Relaxed structures: P63/mmc ScAl3C3(0001) on Fd-3m ZnAl2O4(111)

6 cells of ScAl3C3(0001) on 2 of ZnAl2O4(111), with [01-10] along [1-10]; the film is strained by −1.5% and −1.5% in the plane and +0.8% along its normal. The learned potential PET-MAD placed the film on the substrate, for up to three pairs of terminations. DFT then relaxed up to 6 Å on each side of the interface, with the rest of the substrate held and the rest of the film rigid, and the same atoms of each slab alone.

The interface (86 Al, 54 C, 64 O, 18 Sc and 16 Zn atoms), relaxed in r2SCAN+rVV10:
238
Lattice="-2.85 4.9364 0 -8.5501 -4.9364 0 0 0 57.6" pbc="T T F"
Al -5.715 3.277 7.018
Zn -5.801 -3.349 7.603
Zn -2.774 1.69 7.671
O -2.883 -0.165 7.867
O -7 2.537 7.885
O -4.432 2.521 7.875
O -9.844 -2.392 8.09
O -7.229 -2.381 8.059
O -8.526 -0.133 8.062
O -5.674 0.014 8.161
O -0.029 -0.017 8.15
Al -8.518 -3.272 8.985
Al -9.942 -0.804 8.984
Al -7.149 -0.836 8.971
Al -4.36 -0.798 9.13
Al -1.331 -0.769 9.147
Al -5.722 1.559 9.132
O -2.847 -1.644 9.954
O -8.536 -1.638 10.052
O -7.304 -4.216 10.212
O -5.671 -1.467 10.235
O -1.295 0.715 10.232
O -6.956 0.76 10.238
O -4.398 0.752 10.207
O -2.877 3.458 10.233
Zn -5.745 -3.315 10.838
Zn -2.809 1.67 10.878
Al -8.531 -4.925 11.415
Al -5.725 -0.014 11.436
Zn -8.555 -1.647 11.952
Zn -2.846 -1.642 11.97
O -8.55 -3.478 12.665
O -10.137 -0.729 12.665
O -6.963 -0.729 12.665
O -4.437 -0.729 12.665
O -1.263 -0.729 12.665
O -5.7 1.459 12.665
O -5.7 -3.291 12.797
O -2.85 1.645 12.797
Al -7.125 -4.114 13.762
Al -5.7 -1.646 13.762
Al -7.125 0.823 13.762
Al -4.275 0.823 13.762
Al -1.425 0.823 13.762
Al -2.85 3.291 13.762
O -5.7 0 14.727
O 0 0 14.727
O -6.963 -2.562 14.859
O -4.437 -2.562 14.859
O -8.55 0.187 14.859
O -2.85 0.187 14.859
O -4.113 2.375 14.859
O -1.587 2.375 14.859
Zn -8.55 -1.645 15.507
Zn -2.85 -1.646 15.507
Al -5.7 -3.291 16.089
Al -2.85 1.645 16.089
Zn -5.7 0 16.671
Zn 0 0 16.671
O -6.963 -4.02 17.319
O -5.7 -1.833 17.319
O -7.287 0.916 17.319
O -4.113 0.916 17.319
O -1.587 0.916 17.319
O -2.85 3.104 17.319
O -8.55 -1.645 17.451
O -2.85 -1.646 17.451
Al -7.125 -2.468 18.416
Al -4.275 -2.468 18.416
Al -8.55 0 18.416
Al -2.85 0 18.416
Al -4.275 2.468 18.416
Al -1.425 2.468 18.416
O -5.7 -3.291 19.381
O -2.85 1.645 19.381
O -8.55 -3.104 19.513
O -9.813 -0.916 19.513
O -7.287 -0.916 19.513
O -4.113 -0.916 19.513
O -1.587 -0.916 19.513
O -5.7 1.833 19.513
Zn -8.549 -4.934 20.17
Zn -5.701 0.001 20.165
Al -8.555 -1.654 20.748
Al -2.842 -1.64 20.718
Zn -5.71 -3.291 21.217
Zn -2.821 1.662 21.318
O -4.446 2.566 21.942
O -9.795 -2.37 21.974
O -7.225 -2.363 22.024
O -2.854 -0.196 21.954
O -8.529 -0.143 21.984
O -8.558 -4.912 22.123
O -4.149 -2.389 22.057
O -5.696 0.016 22.151
Al -1.402 -0.804 23.047
Al -10.03 -0.877 23.14
Al -7.173 -0.821 23.09
Al -4.201 -0.747 23.081
Al -5.599 1.67 23.068
Al -8.644 -3.294 23.229
Zn -5.706 -3.227 23.702
O -8.555 -1.607 24.044
O -10.083 0.744 24.111
O -5.691 3.265 24.114
O -2.914 3.385 24.102
O -5.604 -1.415 24.234
O -1.395 0.694 24.175
O -6.941 0.788 24.247
O -4.383 0.758 24.21
Zn -2.724 1.701 25.176
Al -5.628 0.018 25.351
Sc -3.93 4.149 25.878
Sc -6.738 2.499 25.962
Sc -9.573 0.522 26.128
C -5.755 -2.626 27.117
C -5.82 0.753 27.095
C -2.991 2.374 27.05
C -8.618 -4.313 27.281
C -2.941 -0.977 27.279
C -8.687 -0.857 27.518
Al -7.719 -2.508 27.785
Al -2.051 0.82 27.848
Al -4.927 -0.88 27.889
Al -4.755 2.242 27.887
Al -10.574 -1.111 27.961
Al -7.609 0.698 27.962
Al -8.633 -4.241 29.749
Al -8.649 -0.939 29.717
Al -2.935 -0.949 29.732
C -7.692 -2.594 29.915
Al -5.809 -2.594 29.945
C -4.85 -0.938 29.904
C -1.998 0.706 29.903
C -4.835 2.33 29.912
C -10.566 -0.971 29.964
C -7.669 0.718 29.962
Al -5.789 0.701 30.109
Al -2.942 2.332 30.117
Al -7.694 -2.594 31.95
Al -10.544 -0.948 31.95
Al -4.844 -0.949 31.95
Al -7.694 0.697 31.95
Al -1.994 0.697 31.95
Al -4.844 2.342 31.95
C -8.643 -4.239 32.673
C -5.793 -2.593 32.673
C -8.643 -0.948 32.673
C -2.943 -0.948 32.673
C -5.793 0.698 32.673
C -2.943 2.343 32.673
Sc -9.593 -2.594 34.133
Sc -6.743 -0.948 34.133
Sc -9.593 0.697 34.133
Sc -3.893 0.697 34.133
Sc -6.743 2.343 34.133
Sc -3.893 3.988 34.133
C -7.692 -2.593 35.592
C -10.543 -0.948 35.592
C -4.843 -0.948 35.592
C -7.692 0.698 35.592
C -1.993 0.698 35.592
C -4.843 2.343 35.592
Al -8.642 -4.239 36.316
Al -5.792 -2.594 36.316
Al -8.642 -0.948 36.316
Al -2.942 -0.948 36.316
Al -5.792 0.697 36.316
Al -2.942 2.343 36.316
C -8.643 -4.239 38.338
Al -7.693 -2.595 38.338
C -5.793 -2.594 38.338
Al -10.543 -0.949 38.338
C -8.643 -0.949 38.338
Al -4.843 -0.949 38.338
C -2.943 -0.949 38.338
Al -7.693 0.696 38.338
C -5.793 0.697 38.338
Al -1.993 0.696 38.338
Al -4.843 2.342 38.338
C -2.943 2.342 38.338
Al -8.642 -4.239 40.36
Al -5.792 -2.594 40.36
Al -8.642 -0.949 40.36
Al -2.942 -0.949 40.36
Al -5.792 0.697 40.36
Al -2.942 2.342 40.36
C -7.693 -2.595 41.083
C -10.543 -0.949 41.083
C -4.843 -0.949 41.083
C -7.693 0.696 41.083
C -1.993 0.696 41.083
C -4.843 2.342 41.083
Sc -9.592 -2.594 42.544
Sc -6.743 -0.948 42.544
Sc -9.592 0.697 42.544
Sc -3.892 0.697 42.544
Sc -6.743 2.343 42.544
Sc -3.892 3.988 42.544
C -8.644 -4.239 44.004
C -5.794 -2.594 44.004
C -8.644 -0.948 44.004
C -2.944 -0.948 44.004
C -5.794 0.697 44.004
C -2.944 2.343 44.004
Al -7.694 -2.592 44.728
Al -10.544 -0.947 44.728
Al -4.844 -0.947 44.728
Al -7.694 0.699 44.728
Al -1.994 0.699 44.728
Al -4.844 2.344 44.728
C -7.7 -2.587 46.704
Al -8.649 -0.939 46.746
C -4.85 -0.941 46.704
Al -5.799 0.706 46.746
C -2 0.704 46.704
Al -2.949 2.352 46.746
Al -8.64 -4.247 46.816
Al -5.79 -2.602 46.816
C -10.54 -0.956 46.801
Al -2.94 -0.956 46.816
C -7.69 0.689 46.801
C -4.84 2.335 46.801
Al -7.664 -2.65 48.674
Al -4.814 -1.004 48.674
Al -1.964 0.641 48.674
Al -10.588 -0.875 48.952
Al -7.739 0.77 48.952
Al -4.888 2.416 48.952
C -8.696 -4.155 49.297
C -5.846 -2.509 49.297
C -2.996 -0.864 49.297
C -8.592 -1.04 49.604
C -5.743 0.605 49.604
C -2.893 2.251 49.604
Sc -9.506 -2.749 50.623
Sc -6.656 -1.104 50.623
Sc -3.806 0.541 50.623

The strained slab of P63/mmc ScAl3C3(0001) alone (54 Al, 54 C and 18 Sc atoms), relaxed in r2SCAN+rVV10:
126
Lattice="-2.85 4.9364 0 -8.5501 -4.9364 0 0 0 38.4" pbc="T T F"
Sc -9.547 0.633 6.906
Sc -6.663 2.191 6.956
Sc -3.788 3.85 6.956
C -2.889 -1.026 7.919
C -8.596 -4.308 7.964
C -5.743 -2.661 7.965
C -8.676 -0.875 8.063
C -5.834 0.774 8.277
C -2.975 2.425 8.277
Al -7.746 -2.486 8.633
Al -4.867 -0.871 8.634
Al -2.034 0.764 8.634
Al -10.444 -1.004 8.853
Al -7.68 0.591 8.853
Al -4.809 2.299 8.88
C -7.687 -2.588 10.747
Al -5.787 0.698 10.704
Al -2.932 2.347 10.704
Al -8.638 -4.233 10.79
Al -5.787 -2.586 10.79
C -4.83 -0.951 10.757
C -10.529 -0.935 10.844
C -7.697 0.7 10.844
C -1.983 0.693 10.757
Al -8.633 -0.949 10.896
Al -2.938 -0.94 10.858
C -4.84 2.354 10.858
Al -7.687 -2.586 12.829
Al -10.537 -0.941 12.829
Al -4.837 -0.941 12.829
Al -7.687 0.705 12.829
Al -1.987 0.705 12.829
Al -4.837 2.35 12.829
C -8.636 -4.231 13.552
C -5.786 -2.586 13.552
C -8.636 -0.94 13.552
C -2.936 -0.94 13.552
C -5.786 0.705 13.552
C -2.936 2.351 13.552
Sc -9.586 -2.586 15.012
Sc -6.736 -0.94 15.012
Sc -9.586 0.705 15.012
Sc -3.886 0.705 15.012
Sc -6.736 2.35 15.012
Sc -3.886 3.996 15.012
C -7.686 -2.586 16.471
C -10.536 -0.94 16.471
C -4.836 -0.94 16.471
C -7.686 0.705 16.471
C -1.986 0.705 16.471
C -4.836 2.351 16.471
Al -8.635 -4.231 17.195
Al -5.785 -2.586 17.195
Al -8.635 -0.941 17.195
Al -2.935 -0.941 17.195
Al -5.785 0.705 17.195
Al -2.935 2.35 17.195
C -8.636 -4.232 19.217
Al -7.687 -2.587 19.217
C -5.786 -2.587 19.217
Al -10.537 -0.942 19.217
C -8.636 -0.941 19.217
Al -4.837 -0.941 19.217
C -2.936 -0.941 19.217
Al -7.687 0.704 19.217
C -5.786 0.704 19.217
Al -1.986 0.704 19.217
Al -4.837 2.349 19.217
C -2.936 2.35 19.217
Al -8.635 -4.232 21.239
Al -5.785 -2.586 21.239
Al -8.635 -0.941 21.239
Al -2.935 -0.941 21.239
Al -5.785 0.705 21.239
Al -2.935 2.35 21.239
C -7.686 -2.587 21.962
C -10.537 -0.942 21.962
C -4.837 -0.942 21.962
C -7.686 0.704 21.962
C -1.987 0.704 21.962
C -4.837 2.349 21.962
Sc -9.586 -2.586 23.423
Sc -6.736 -0.94 23.423
Sc -9.586 0.705 23.423
Sc -3.886 0.705 23.423
Sc -6.736 2.35 23.423
Sc -3.885 3.996 23.423
C -8.637 -4.231 24.883
C -5.787 -2.586 24.883
C -8.637 -0.941 24.883
C -2.937 -0.941 24.883
C -5.787 0.705 24.883
C -2.937 2.35 24.883
Al -7.687 -2.585 25.607
Al -10.537 -0.939 25.607
Al -4.837 -0.939 25.607
Al -7.687 0.706 25.607
Al -1.987 0.706 25.607
Al -4.837 2.352 25.607
C -7.693 -2.579 27.583
Al -8.642 -0.932 27.625
C -4.843 -0.934 27.583
Al -5.792 0.714 27.625
C -1.993 0.712 27.583
Al -2.942 2.359 27.625
Al -8.633 -4.24 27.695
Al -5.783 -2.594 27.695
C -10.533 -0.949 27.68
Al -2.933 -0.949 27.695
C -7.683 0.697 27.68
C -4.833 2.342 27.68
Al -7.658 -2.642 29.553
Al -4.807 -0.997 29.553
Al -1.957 0.649 29.553
Al -10.582 -0.867 29.831
Al -7.732 0.778 29.831
Al -4.882 2.424 29.831
C -8.689 -4.147 30.176
C -5.839 -2.502 30.176
C -2.989 -0.856 30.176
C -8.586 -1.033 30.483
C -5.736 0.613 30.483
C -2.886 2.258 30.483
Sc -9.499 -2.742 31.502
Sc -6.649 -1.096 31.502
Sc -3.799 0.549 31.502
